Relaxed crystal structures

CrMnGeC (P63mc), relaxed in PBE:
{"group": "P6_3mc", "cell": {"a": 2.942, "c": 11.896}, "sites": [["C", "2a", 0, 0, 0], ["Cr", "2b", "1/3", "2/3", 0.0881], ["Mn", "2b", "1/3", "2/3", 0.418], ["Ge", "2b", "1/3", "2/3", 0.7523]]}

CrMnGaC (R3m), relaxed in PBE:
{"group": "R3m", "cell": {"a": 2.892, "c": 18.744}, "sites": [["C", "3a", 0, 0, 0], ["Mn", "3a", 0, 0, 0.28], ["Ga", "3a", 0, 0, 0.5004], ["Cr", "3a", 0, 0, 0.7224]]}
